Relaxed crystal structures

LaCo2As2 (I4/mmm), no spin, relaxed in r2SCAN:
{"group": "I4/mmm", "cell": {"a": 3.816, "c": 11.979}, "sites": [["La", "2a", 0, 0, 0], ["Co", "4d", 0, 0.5, 0.25], ["As", "4e", 0, 0, 0.3576]]}
